Relaxed surfaces of Ti3Ni4Ga2 (P-3m1)

Miller indices refer to the conventional cell with roughly a = 4.2 Å, c = 7.9 Å. A slab's termination, or an adsorbate's site, needn't be the most stable one. Unless it was free, the lattice is the bulk crystal's, which may come from another functional.

A (11-20) slab (8 Ga, 16 Ni and 12 Ti atoms), relaxed in r2SCAN:
36
Lattice="7.1516 0 0 0 7.8252 0 0 0 20.8935" pbc="T T F"
Ti 0 0 7.274
Ga 4.724 1.729 7.254
Ti 2.311 3.276 7.285
Ti 4.84 4.549 7.285
Ga 2.428 6.096 7.254
Ni 2.415 0.763 7.516
Ni 7.063 2.616 7.535
Ni 0.088 5.209 7.535
Ni 4.737 7.062 7.516
Ni 6.009 0.719 9.301
Ni 3.489 2.664 9.338
Ni 3.663 5.161 9.338
Ni 1.143 7.106 9.301
Ti 5.914 3.274 9.431
Ti 1.238 4.552 9.431
Ti 3.576 0 9.468
Ga 1.184 1.726 9.463
Ga 5.968 6.099 9.463
Ti 0 0 11.425
Ga 4.759 1.726 11.43
Ga 2.392 6.099 11.43
Ti 2.338 3.274 11.462
Ti 4.813 4.552 11.462
Ni 2.433 0.719 11.592
Ni 7.064 2.664 11.555
Ni 0.087 5.161 11.555
Ni 4.719 7.106 11.592
Ni 5.99 0.763 13.377
Ni 3.487 2.616 13.358
Ni 3.664 5.209 13.358
Ni 1.161 7.062 13.377
Ti 3.576 0 13.619
Ga 1.148 1.729 13.64
Ti 5.887 3.276 13.609
Ti 1.264 4.549 13.609
Ga 6.004 6.096 13.64

A (11-20) slab with N added as an adsorbate (8 Ga, 1 N, 16 Ni and 12 Ti atoms), relaxed in r2SCAN with the first 18 atoms held:
37
Lattice="7.1516 0 0 0 7.8252 0 0 0 20.8935" pbc="T T F"
Ti 0 0 6.024
Ga 4.724 1.729 6.004
Ti 2.311 3.276 6.035
Ti 4.84 4.549 6.035
Ga 2.428 6.096 6.004
Ni 2.415 0.763 6.266
Ni 7.063 2.616 6.285
Ni 0.088 5.209 6.285
Ni 4.737 7.062 6.266
Ni 6.009 0.719 8.051
Ni 3.489 2.664 8.088
Ni 3.663 5.161 8.088
Ni 1.143 7.106 8.051
Ti 3.576 0 8.218
Ga 1.184 1.726 8.213
Ti 5.914 3.274 8.181
Ti 1.238 4.552 8.181
Ga 5.968 6.099 8.213
Ga 4.762 1.733 10.143
Ti 0.027 0.006 10.182
Ti 2.311 3.277 10.198
Ti 4.823 4.545 10.24
Ga 2.41 6.112 10.169
Ni 2.497 0.729 10.347
Ni 7.013 2.691 10.327
Ni 0.102 5.179 10.28
Ni 4.737 7.13 10.385
Ni 3.659 5.282 12.108
Ni 1.205 7.032 12.127
Ni 6.172 0.66 12.211
Ni 3.327 2.785 12.186
Ga 1.157 1.723 12.327
Ti 1.275 4.565 12.348
Ga 6.031 6.054 12.372
Ti 3.648 0.169 12.471
Ti 5.74 3.178 12.515
N 4.72 1.659 13.044

A (11-20) slab with N added as an adsorbate (8 Ga, 1 N, 16 Ni and 12 Ti atoms), relaxed in r2SCAN with the first 18 atoms held:
37
Lattice="7.1516 0 0 0 7.8252 0 0 0 20.8935" pbc="T T F"
Ti 0 0 6.024
Ga 4.724 1.729 6.004
Ti 2.311 3.276 6.035
Ti 4.84 4.549 6.035
Ga 2.428 6.096 6.004
Ni 2.415 0.763 6.266
Ni 7.063 2.616 6.285
Ni 0.088 5.209 6.285
Ni 4.737 7.062 6.266
Ni 6.009 0.719 8.051
Ni 3.489 2.664 8.088
Ni 3.663 5.161 8.088
Ni 1.143 7.106 8.051
Ti 3.576 0 8.218
Ga 1.184 1.726 8.213
Ti 5.914 3.274 8.181
Ti 1.238 4.552 8.181
Ga 5.968 6.099 8.213
Ga 2.405 6.101 10.147
Ti 0.016 0.071 10.176
Ga 4.755 1.756 10.229
Ti 2.277 3.278 10.202
Ti 4.78 4.553 10.217
Ni 2.494 0.733 10.284
Ni 0.048 5.275 10.269
Ni 4.773 7.092 10.329
Ni 7.007 2.774 10.436
Ni 1.245 7.027 12.047
Ni 6.045 0.802 12.14
Ni 3.342 2.731 12.124
Ni 3.678 5.33 12.097
Ga 1.187 1.636 12.313
Ti 3.605 0.073 12.367
Ga 6.018 6.169 12.428
Ti 5.739 3.328 12.549
Ti 1.211 4.56 12.499
N 6.822 4.487 13.489

A (11-20) slab with O added as an adsorbate (8 Ga, 16 Ni, 1 O and 12 Ti atoms), relaxed in r2SCAN with the first 18 atoms held:
37
Lattice="7.1516 0 0 0 7.8252 0 0 0 20.8935" pbc="T T F"
Ti 0 0 6.024
Ga 4.724 1.729 6.004
Ti 2.311 3.276 6.035
Ti 4.84 4.549 6.035
Ga 2.428 6.096 6.004
Ni 2.415 0.763 6.266
Ni 7.063 2.616 6.285
Ni 0.088 5.209 6.285
Ni 4.737 7.062 6.266
Ni 6.009 0.719 8.051
Ni 3.489 2.664 8.088
Ni 3.663 5.161 8.088
Ni 1.143 7.106 8.051
Ti 3.576 0 8.218
Ga 1.184 1.726 8.213
Ti 5.914 3.274 8.181
Ti 1.238 4.552 8.181
Ga 5.968 6.099 8.213
Ti 0 0.005 10.167
Ga 4.734 1.768 10.181
Ti 2.323 3.256 10.238
Ti 4.826 4.566 10.238
Ga 2.419 6.055 10.185
Ni 2.443 0.683 10.256
Ni 4.715 7.137 10.252
Ni 7.043 2.684 10.395
Ni 0.103 5.153 10.387
Ni 5.962 0.892 12.076
Ni 1.183 6.936 12.073
Ni 3.424 2.62 12.156
Ni 3.732 5.197 12.158
Ga 1.207 1.55 12.268
Ga 5.945 6.276 12.27
Ti 3.576 7.821 12.334
Ti 5.846 3.337 12.538
Ti 1.301 4.488 12.531
O 0.002 3.912 13.683

A (11-20) slab with O added as an adsorbate (8 Ga, 16 Ni, 1 O and 12 Ti atoms), relaxed in r2SCAN with the first 18 atoms held:
37
Lattice="7.1516 0 0 0 7.8252 0 0 0 20.8935" pbc="T T F"
Ti 0 0 6.024
Ga 4.724 1.729 6.004
Ti 2.311 3.276 6.035
Ti 4.84 4.549 6.035
Ga 2.428 6.096 6.004
Ni 2.415 0.763 6.266
Ni 7.063 2.616 6.285
Ni 0.088 5.209 6.285
Ni 4.737 7.062 6.266
Ni 6.009 0.719 8.051
Ni 3.489 2.664 8.088
Ni 3.663 5.161 8.088
Ni 1.143 7.106 8.051
Ti 3.576 0 8.218
Ga 1.184 1.726 8.213
Ti 5.914 3.274 8.181
Ti 1.238 4.552 8.181
Ga 5.968 6.099 8.213
Ga 4.766 1.747 10.139
Ti 2.302 3.283 10.191
Ga 2.417 6.118 10.158
Ti 0.06 7.815 10.18
Ti 4.805 4.559 10.257
Ni 0.101 5.159 10.286
Ni 2.521 0.743 10.377
Ni 7.015 2.673 10.353
Ni 4.759 7.148 10.4
Ni 6.184 0.689 12.107
Ni 3.318 2.842 12.15
Ni 3.644 5.363 12.132
Ni 1.3 7.039 12.145
Ga 1.175 1.729 12.339
Ti 1.266 4.587 12.376
Ga 6.054 6.067 12.371
Ti 3.704 0.244 12.466
Ti 5.747 3.172 12.485
O 4.741 1.716 13.233

A (11-20) slab (8 Ga, 16 Ni and 12 Ti atoms), relaxed in HSE06+D4 with the first 18 atoms held:
36
Lattice="7.1516 0 0 0 7.8252 0 0 0 20.8935" pbc="T T F"
Ti 0 0 6.024
Ga 4.724 1.729 6.004
Ti 2.311 3.276 6.035
Ti 4.84 4.549 6.035
Ga 2.428 6.096 6.004
Ni 2.415 0.763 6.266
Ni 7.063 2.616 6.285
Ni 0.088 5.209 6.285
Ni 4.737 7.062 6.266
Ni 6.009 0.719 8.051
Ni 3.489 2.664 8.088
Ni 3.663 5.161 8.088
Ni 1.143 7.106 8.051
Ti 3.576 0 8.218
Ga 1.184 1.726 8.213
Ti 5.914 3.274 8.181
Ti 1.238 4.552 8.181
Ga 5.968 6.099 8.213
Ga 4.767 1.726 10.138
Ga 2.385 6.1 10.138
Ti 0 0 10.163
Ni 7.068 2.67 10.248
Ti 2.349 3.252 10.189
Ti 4.803 4.573 10.189
Ni 0.084 5.155 10.248
Ni 2.424 0.705 10.283
Ni 4.728 7.12 10.283
Ni 5.96 0.774 12.098
Ni 3.509 2.591 12.054
Ni 3.643 5.234 12.054
Ni 1.191 7.051 12.098
Ti 3.576 0 12.301
Ga 1.15 1.737 12.315
Ti 5.921 3.255 12.28
Ti 1.231 4.57 12.28
Ga 6.002 6.089 12.315

A (11-20) slab with N added as an adsorbate (8 Ga, 1 N, 16 Ni and 12 Ti atoms), relaxed in HSE06+D4 with the first 18 atoms held:
37
Lattice="7.1516 0 0 0 7.8252 0 0 0 20.8935" pbc="T T F"
Ti 0 0 6.024
Ga 4.724 1.729 6.004
Ti 2.311 3.276 6.035
Ti 4.84 4.549 6.035
Ga 2.428 6.096 6.004
Ni 2.415 0.763 6.266
Ni 7.063 2.616 6.285
Ni 0.088 5.209 6.285
Ni 4.737 7.062 6.266
Ni 6.009 0.719 8.051
Ni 3.489 2.664 8.088
Ni 3.663 5.161 8.088
Ni 1.143 7.106 8.051
Ti 3.576 0 8.218
Ga 1.184 1.726 8.213
Ti 5.914 3.274 8.181
Ti 1.238 4.552 8.181
Ga 5.968 6.099 8.213
Ga 4.755 1.751 10.11
Ga 2.407 6.113 10.124
Ti 2.321 3.262 10.184
Ti 4.82 4.597 10.216
Ni 0.115 5.148 10.245
Ti 0.027 7.808 10.154
Ni 2.479 0.733 10.254
Ni 7.008 2.673 10.274
Ni 4.735 7.174 10.326
Ni 6.151 0.699 12.112
Ni 3.659 5.336 12.067
Ni 1.25 7.03 12.074
Ni 3.291 2.85 12.184
Ga 1.152 1.726 12.25
Ti 1.262 4.59 12.293
Ga 6.046 6.085 12.286
Ti 3.657 0.256 12.406
Ti 5.734 3.175 12.44
N 4.699 1.711 12.997

A (0001) slab (4 Ga, 8 Ni and 6 Ti atoms), relaxed in r2SCAN:
18
Lattice="4.129 0 0 -2.0645 3.5758 0 0 0 29.0874" pbc="T T F"
Ti 2.064 1.192 7.398
Ni 0 0 8.126
Ga 0 2.384 8.864
Ni 2.064 1.192 9.786
Ti 0 0 10.678
Ni 0 2.384 11.369
Ga 2.064 1.192 12.339
Ni 0 0 13.284
Ti 0 2.384 13.906
Ti 2.064 1.192 15.182
Ni 0 0 15.804
Ga 0 2.384 16.748
Ni 2.064 1.192 17.718
Ti 0 0 18.41
Ni 0 2.384 19.301
Ga 2.064 1.192 20.224
Ni 0 0 20.961
Ti 0 2.384 21.689

A (10-10) slab (6 Ga, 12 Ni and 9 Ti atoms), relaxed in r2SCAN:
27
Lattice="4.129 0 0 0 7.8252 0 0 0 24.2355" pbc="T T F"
Ti 0 4.711 7.413
Ga 0 1.773 7.467
Ni 0 7.113 7.69
Ni 2.064 2.97 8.327
Ti 2.064 0.285 8.446
Ni 2.064 5.501 8.574
Ti 0 3.351 9.637
Ga 0 6.15 9.845
Ni 0 0.808 9.879
Ga 2.064 1.808 10.876
Ti 2.064 4.62 10.948
Ni 2.064 7.188 10.86
Ti 0 0 12.118
Ni 0 2.651 12.067
Ni 0 5.174 12.169
Ti 2.064 3.205 13.287
Ni 2.064 0.637 13.375
Ga 2.064 6.017 13.36
Ga 0 1.676 14.391
Ni 0 7.017 14.356
Ti 0 4.474 14.598
Ni 2.064 2.324 15.661
Ti 2.064 7.541 15.789
Ni 2.064 4.856 15.909
Ni 0 0.713 16.546
Ti 0 3.115 16.823
Ga 0 6.052 16.769

A (11-20) slab (10 Ga, 20 Ni and 15 Ti atoms), relaxed in r2SCAN:
45
Lattice="7.1516 0 0 0 7.8252 0 0 0 22.958" pbc="T T F"
Ti 0 0 7.3
Ga 4.731 1.724 7.27
Ti 2.31 3.279 7.29
Ti 4.842 4.547 7.29
Ga 2.421 6.101 7.27
Ni 2.412 0.762 7.499
Ni 7.048 2.626 7.529
Ni 0.103 5.2 7.529
Ni 4.739 7.063 7.499
Ni 6.01 0.724 9.346
Ni 1.141 7.102 9.346
Ti 3.576 0 9.437
Ga 1.183 1.73 9.425
Ni 3.498 2.659 9.354
Ti 5.903 3.279 9.432
Ti 1.248 4.547 9.432
Ni 3.654 5.166 9.354
Ga 5.969 6.095 9.425
Ti 0 0 11.479
Ni 2.344 0.71 11.479
Ga 4.753 1.725 11.479
Ni 7.14 2.645 11.479
Ti 2.39 3.27 11.479
Ti 4.762 4.555 11.479
Ni 0.011 5.18 11.479
Ga 2.399 6.1 11.479
Ni 4.808 7.115 11.479
Ti 3.576 0 13.521
Ga 1.183 1.73 13.533
Ti 5.903 3.279 13.526
Ti 1.248 4.547 13.526
Ga 5.969 6.095 13.533
Ni 6.01 0.724 13.612
Ni 3.498 2.659 13.604
Ni 3.654 5.166 13.604
Ni 1.141 7.102 13.612
Ni 7.048 2.626 15.429
Ni 0.103 5.2 15.429
Ni 2.412 0.762 15.459
Ni 4.739 7.063 15.459
Ti 0 0 15.658
Ga 4.731 1.724 15.688
Ti 2.31 3.279 15.668
Ti 4.842 4.547 15.668
Ga 2.421 6.101 15.688

A (01-13) slab (10 Ga, 20 Ni and 15 Ti atoms), relaxed in r2SCAN:
45
Lattice="4.129 0 0 -2.0645 13.2782 0 0 0 23.4472" pbc="T T F"
Ti 0 4.694 7.347
Ga 0 7.477 7.453
Ti 0 10.367 7.466
Ga 0 13.266 7.501
Ti 2.064 2.812 7.637
Ni 2.064 6.014 7.616
Ni 2.064 8.955 7.564
Ni 0 1.416 7.708
Ni 2.064 11.843 7.702
Ni 2.064 4.4 9.522
Ti 2.064 7.485 9.462
Ni 0 11.752 9.453
Ga 0 2.957 9.593
Ni 0 8.882 9.575
Ga 2.064 10.338 9.618
Ni 2.064 1.42 9.674
Ti 2.064 13.219 9.683
Ti 0 5.732 9.774
Ni 0 1.539 11.59
Ni 0 7.367 11.612
Ti 0 10.395 11.552
Ti 2.064 2.889 11.724
Ga 2.064 5.819 11.741
Ga 0 13.237 11.707
Ni 2.064 11.689 11.835
Ni 0 4.238 11.858
Ti 2.064 8.661 11.895
Ti 0 0.046 13.673
Ni 2.064 4.358 13.774
Ti 0 5.837 13.764
Ga 0 8.718 13.829
Ni 2.064 1.377 13.925
Ga 0 2.82 13.854
Ni 2.064 10.174 13.872
Ni 2.064 7.304 13.994
Ti 0 11.571 13.985
Ni 0 4.362 15.739
Ni 0 7.213 15.745
Ti 2.064 2.966 15.81
Ni 0 13.042 15.832
Ga 2.064 5.79 15.946
Ni 0 10.101 15.883
Ti 2.064 8.689 15.981
Ga 2.064 11.579 15.994
Ti 0 1.083 16.1

A (01-12) slab (8 Ga, 16 Ni and 12 Ti atoms), relaxed in r2SCAN:
36
Lattice="4.129 0 0 0 10.6009 0 0 0 25.2303" pbc="T T F"
Ti 0 4.927 7.462
Ni 2.064 6.309 8.044
Ga 0 7.648 8.088
Ni 2.064 9.074 8.442
Ni 2.064 3.991 8.682
Ti 0 10.438 8.719
Ni 2.064 1.259 9.05
Ga 0 2.71 9.103
Ti 0 5.352 9.944
Ti 2.064 7.321 10.077
Ni 0 8.61 10.473
Ga 2.064 10.124 10.717
Ni 0 1.079 10.9
Ti 2.064 2.54 11.126
Ni 0 3.768 11.787
Ga 2.064 5.3 11.907
Ni 0 6.728 12.205
Ti 2.064 8.03 12.637
Ti 0 9.808 12.593
Ni 2.064 0.509 13.025
Ga 0 1.937 13.324
Ni 2.064 3.469 13.444
Ti 0 4.697 14.104
Ni 2.064 6.158 14.33
Ga 0 7.714 14.513
Ni 2.064 9.228 14.757
Ti 0 10.516 15.153
Ti 2.064 1.885 15.286
Ga 2.064 4.527 16.127
Ni 0 5.978 16.18
Ni 0 3.246 16.549
Ti 2.064 7.4 16.512
Ni 0 8.763 16.788
Ga 2.064 10.19 17.142
Ni 0 0.928 17.187
Ti 2.064 2.31 17.768

A (01-11) slab (8 Ga, 16 Ni and 12 Ti atoms), relaxed in r2SCAN with the first 14 atoms held:
36
Lattice="4.129 0 0 -2.0645 8.6035 0 0 0 27.2009" pbc="T T F"
Ga 2.064 4.05 11.264
Ga 0 0.409 11.617
Ni 0 5.376 11.968
Ni 2.064 1.829 12.279
Ti 2.064 6.452 12.787
Ti 0 2.972 13.067
Ti 0 8.096 13.346
Ni 2.064 4.116 13.855
Ni 0 0.569 14.165
Ga 0 5.536 14.516
Ga 2.064 1.895 14.87
Ni 2.064 6.862 15.221
Ni 0 3.315 15.531
Ti 0 7.938 16.039
Ni 2.064 1.173 7.568
Ga 0 2.365 8.105
Ni 2.064 5.812 8.054
Ga 0 7.306 8.099
Ni 2.064 8.522 8.082
Ni 2.064 3.472 8.907
Ti 0 4.88 9.378
Ti 2.064 1.102 9.768
Ti 2.064 6.896 9.959
Ni 0 2.677 10.607
Ni 0 7.635 11.02
Ti 2.064 4.47 16.312
Ti 0 1.003 16.622
Ni 0 5.545 17.128
Ni 2.064 2.084 17.453
Ga 2.064 7.08 17.739
Ga 0 3.389 18.186
Ni 0 8.422 18.483
Ni 2.064 4.897 18.804
Ti 0 0.803 19.268
Ti 0 6.149 19.4
Ti 2.064 2.738 19.761

A (11-21) slab (12 Ga, 24 Ni and 18 Ti atoms), relaxed in r2SCAN:
54
Lattice="7.1516 0 0 3.5758 8.093 0 0 0 26.3549" pbc="T T F"
Ti 8.179 3.895 7.463
Ni 3.464 4.632 7.763
Ga 5.88 5.506 7.754
Ni 8.275 6.247 8.158
Ti 3.566 7.135 8.195
Ga 4.794 0.615 8.572
Ni 5.995 7.805 8.573
Ni 7.223 1.523 8.895
Ti 2.467 2.167 9.003
Ti 4.942 3.352 9.113
Ni 7.24 4.021 9.555
Ga 2.395 4.856 9.823
Ni 4.709 5.823 9.992
Ti 7.145 6.551 10.248
Ni 9.577 7.253 10.353
Ga 1.19 0.111 10.657
Ni 3.556 1.006 10.854
Ti 5.948 1.632 10.97
Ti 8.384 2.824 11.354
Ni 3.655 3.443 11.445
Ga 5.972 4.32 11.716
Ni 8.338 5.295 12.021
Ti 3.571 5.994 12.184
Ni 5.93 6.683 12.412
Ga 8.324 7.676 12.63
Ni 7.131 0.459 12.843
Ti 2.373 1.06 13.036
Ti 4.779 2.293 13.319
Ni 7.172 2.894 13.512
Ga 2.403 3.77 13.725
Ni 4.798 4.763 13.943
Ti 7.156 5.452 14.171
Ni 9.541 6.152 14.334
Ga 4.755 7.126 14.639
Ni 7.073 8.003 14.909
Ti 5.919 0.529 15.001
Ti 1.204 1.721 15.385
Ni 3.596 2.347 15.501
Ga 5.962 3.242 15.698
Ni 8.302 4.193 16.002
Ti 3.582 4.896 16.107
Ni 6.018 5.624 16.363
Ga 8.333 6.59 16.532
Ni 3.487 7.425 16.8
Ti 2.21 0.001 17.242
Ti 4.685 1.186 17.352
Ni 7.08 1.83 17.46
Ga 2.357 2.739 17.783
Ni 4.732 3.641 17.782
Ti 7.162 4.311 18.16
Ni 2.453 5.2 18.197
Ga 4.847 5.94 18.601
Ni 7.263 6.814 18.592
Ti 9.7 7.551 18.892

A (12-33) slab (18 Ga, 36 Ni and 27 Ti atoms), relaxed in r2SCAN:
81
Lattice="8.8477 0 0 0.9634 10.8817 0 0 0 24.4811" pbc="T T F"
Ga 7.279 4.727 7.347
Ti 5.85 9.68 7.441
Ga 2.444 6.087 7.521
Ti 8.764 0.102 7.603
Ti 3.604 1.367 7.638
Ni 8.165 2.457 7.676
Ni 8.914 6.544 7.651
Ni 6.362 7.212 7.742
Ni 1.724 8.467 7.731
Ni 3.191 3.767 7.836
Ni 6.443 0.262 8.55
Ti 5.946 2.693 8.537
Ga 8.269 8.792 8.471
Ga 3.424 10.026 8.518
Ni 1.519 1.67 8.64
Ti 0.811 4.163 8.62
Ti 4.833 5.277 8.581
Ni 4.059 7.628 8.633
Ti 7.438 6.334 9.484
Ni 4.281 0.399 9.814
Ti 1.66 7.566 9.824
Ni 1.341 10.102 9.794
Ga 8.231 1.587 9.914
Ti 5.831 8.826 9.865
Ga 3.432 2.811 9.959
Ni 7.509 3.962 10.026
Ni 2.707 5.268 9.987
Ni 5.196 4.304 10.933
Ti 7.87 10.248 10.906
Ti 1.944 0.601 11.033
Ni 1.185 2.969 11
Ga 4.456 6.697 10.999
Ni 3.505 9.021 10.983
Ti 5.749 1.831 11.138
Ni 8.364 7.87 11.096
Ga 0.482 5.376 11.175
Ni 8.492 0.765 12.233
Ti 2.89 4.444 12.241
Ti 6.777 5.722 12.178
Ni 2.323 6.882 12.15
Ni 6.136 8.124 12.248
Ga 1.382 9.272 12.247
Ga 5.363 10.498 12.234
Ni 3.457 2.007 12.331
Ti 7.851 3.166 12.303
Ga 5.299 3.512 13.306
Ti 8.879 7.058 13.344
Ni 6.264 1.018 13.385
Ti 3.837 8.288 13.448
Ga 1.325 2.191 13.483
Ni 0.585 4.585 13.548
Ni 4.595 5.92 13.482
Ni 3.239 10.749 13.498
Ti 7.721 9.522 13.575
Ni 3.073 3.62 14.495
Ni 7.12 4.927 14.455
Ga 2.348 6.077 14.522
Ti 8.798 0.062 14.616
Ga 6.398 7.301 14.567
Ti 4.121 1.322 14.657
Ni 1.5 8.49 14.667
Ni 5.403 9.668 14.687
Ti 7.191 2.554 14.997
Ni 1.722 1.261 15.848
Ni 4.262 7.218 15.841
Ti 0.948 3.612 15.9
Ti 4.969 4.726 15.861
Ti 8.682 6.196 15.944
Ni 8.186 8.627 15.931
Ga 6.359 0.096 16.01
Ga 3.32 9.744 15.964
Ni 2.589 5.122 16.645
Ni 8.266 1.676 16.739
Ni 4.057 0.422 16.75
Ni 5.714 2.345 16.83
Ni 6.463 6.431 16.805
Ti 2.177 7.521 16.843
Ti 5.865 8.786 16.878
Ga 3.337 2.801 16.961
Ti 0.894 10.09 17.04
Ga 7.349 4.161 17.135
